Relaxed crystal structures

Fe2OF3 (C2/m), relaxed in r2SCAN+rVV10:
{"group": "C2/m", "cell": {"a": 9.48, "b": 6.031, "c": 4.734, "beta": 93.02}, "sites": [["Fe", "4g", 0, 0.222, 0], ["Fe", "4i", 0.2432, 0, 0.4902], ["O", "4i", 0.1048, 0, 0.2093], ["F", "4i", 0.6013, 0, 0.1991], ["F", "8j", 0.1453, 0.2543, 0.7067]]}

Mn2OF3 (C2/m), relaxed in r2SCAN+rVV10:
{"group": "C2/m", "cell": {"a": 9.604, "b": 6.159, "c": 4.799, "beta": 93.87}, "sites": [["Mn", "4g", 0, 0.2312, 0], ["Mn", "4i", 0.2366, 0, 0.492], ["O", "4i", 0.0924, 0, 0.1904], ["F", "4i", 0.5979, 0, 0.1886], ["F", "8j", 0.1508, 0.2596, 0.6967]]}

MnOF (P21/c), relaxed in r2SCAN+rVV10:
{"group": "P2_1/c", "cell": {"a": 5.605, "b": 4.765, "c": 5.647, "beta": 117.62}, "sites": [["Mn", "4e", 0.2195, 0.9849, 0.2471], ["O", "4e", 0.9045, 0.1916, 0.0768], ["F", "4e", 0.4125, 0.1875, 0.5948]]}

MnOF (Cmmm), relaxed in r2SCAN+rVV10:
{"group": "Cmmm", "cell": {"a": 6.127, "b": 7.228, "c": 2.955}, "sites": [["Mn", "2a", 0, 0, 0], ["Mn", "2c", 0.5, 0, 0.5], ["O", "4g", 0.3024, 0, 0], ["F", "4j", 0, 0.1912, 0.5]]}

NiMnO2F2 (Cmmm), relaxed in r2SCAN+rVV10:
{"group": "Cmmm", "cell": {"a": 6.234, "b": 6.646, "c": 2.867}, "sites": [["Ni", "2a", 0, 0, 0], ["Mn", "2c", 0.5, 0, 0.5], ["O", "4g", 0.3086, 0, 0], ["F", "4j", 0, 0.2128, 0.5]]}

MnFeOF5 (P1), relaxed in r2SCAN+rVV10:
{"group": "P1", "cell": {"a": 5.192, "b": 5.147, "c": 5.233, "alpha": 55.2, "beta": 55.5, "gamma": 56.69}, "sites": [["Fe", "1a", 0.995, 0.988, 0.008], ["Mn", "1a", 0.5211, 0.5147, 0.4819], ["O", "1a", 0.8662, 0.6254, 0.2546], ["F", "1a", 0.263, 0.8851, 0.5982], ["F", "1a", 0.6065, 0.2754, 0.8689], ["F", "1a", 0.1348, 0.3834, 0.7403], ["F", "1a", 0.7395, 0.1332, 0.3917], ["F", "1a", 0.3939, 0.7497, 0.1221]]}

NiFe2O2F4 (C2/m), relaxed in r2SCAN+rVV10:
{"group": "C2/m", "cell": {"a": 4.944, "b": 8.975, "c": 4.363, "beta": 92.67}, "sites": [["Ni", "2a", 0, 0, 0], ["Fe", "4h", 0, 0.3512, 0.5], ["O", "4i", 0.3241, 0, 0.2618], ["F", "8j", 0.8343, 0.1736, 0.2544]]}

CuFeOF3 (P-1), relaxed in r2SCAN+rVV10:
{"group": "P-1", "cell": {"a": 6.213, "b": 5.437, "c": 4.624, "alpha": 91.58, "beta": 93.03, "gamma": 121.7}, "sites": [["Fe", "2i", 0.2246, -0.0013, 0.0005], ["Cu", "2i", 0.2465, 0.4886, 0.4975], ["O", "2i", 0.1, 0.1993, 0.2033], ["F", "2i", 0.6013, 0.2007, 0.1943], ["F", "2i", 0.3812, 0.2892, 0.7115], ["F", "2i", 0.8654, 0.2881, 0.708]]}

NiFeOF3 (C2/m), relaxed in r2SCAN+rVV10:
{"group": "C2/m", "cell": {"a": 9.283, "b": 6.078, "c": 4.639, "beta": 91.57}, "sites": [["Ni", "4i", 0.2441, 0, 0.4956], ["Fe", "4g", 0, 0.2265, 0], ["O", "4i", 0.099, 0, 0.1991], ["F", "4i", 0.401, 0, 0.8077], ["F", "8j", 0.1497, 0.2559, 0.6975]]}

ZnFe2O2F4 (C2/m), relaxed in r2SCAN+rVV10:
{"group": "C2/m", "cell": {"a": 9.025, "b": 6.561, "c": 7.131, "beta": 110.92}, "sites": [["Fe", "2a", 0, 0, 0], ["Fe", "2c", 0, 0, 0.5], ["Fe", "4i", 0.6432, 0, 0.1494], ["Zn", "4i", 0.3075, 0, 0.3469], ["O", "4g", 0, 0.2976, 0], ["O", "4i", 0.0807, 0, 0.2917], ["F", "8j", 0.3193, 0.3083, 0.334], ["F", "4i", 0.2342, 0, 0.0304], ["F", "4i", 0.4483, 0, 0.6368]]}

NiFeOF3 (P-1), relaxed in r2SCAN+rVV10:
{"group": "P-1", "cell": {"a": 4.519, "b": 5.606, "c": 5.088, "alpha": 89.44, "beta": 89.64, "gamma": 91.59}, "sites": [["Fe", "2i", 0.0034, 0.1371, 0.2211], ["Ni", "2i", 0.4937, 0.3464, 0.751], ["O", "2i", 0.2322, 0.1185, 0.915], ["F", "2i", 0.7645, 0.1174, 0.5715], ["F", "2i", 0.2607, 0.3804, 0.4136], ["F", "2i", 0.7355, 0.3859, 0.0865]]}

NiFeOF3 (C2/m), relaxed in r2SCAN:
{"group": "C2/m", "cell": {"a": 9.326, "b": 6.09, "c": 4.659, "beta": 91.63}, "sites": [["Ni", "4i", 0.2441, 0, 0.4944], ["Fe", "4g", 0, 0.2264, 0], ["O", "4i", 0.0986, 0, 0.1989], ["F", "4i", 0.4015, 0, 0.807], ["F", "8j", 0.1501, 0.2554, 0.6981]]}

NiFeOF3 (Pmn21), relaxed in r2SCAN+rVV10:
{"group": "Pmn2_1", "cell": {"a": 3.032, "b": 9.225, "c": 4.643}, "sites": [["Fe", "2a", 0, 0.3966, 0.995], ["Ni", "2a", 0, 0.8744, 0.0074], ["O", "2a", 0, 0.527, 0.2969], ["F", "2a", 0, 0.223, 0.7113], ["F", "2a", 0, 0.0261, 0.3102], ["F", "2a", 0, 0.7257, 0.6958]]}

NiFeOF3 (P21), relaxed in r2SCAN+rVV10:
{"group": "P2_1", "cell": {"a": 4.626, "b": 4.652, "c": 6.055, "beta": 90.11}, "sites": [["Fe", "2a", 0.2074, 0.995, 0.8893], ["Ni", "2a", 0.2528, 0.0201, 0.3706], ["O", "2a", 0.9442, 0.7056, 0.8762], ["F", "2a", 0.5409, 0.3027, 0.8745], ["F", "2a", 0.5556, 0.3258, 0.3713], ["F", "2a", 0.9499, 0.712, 0.3746]]}
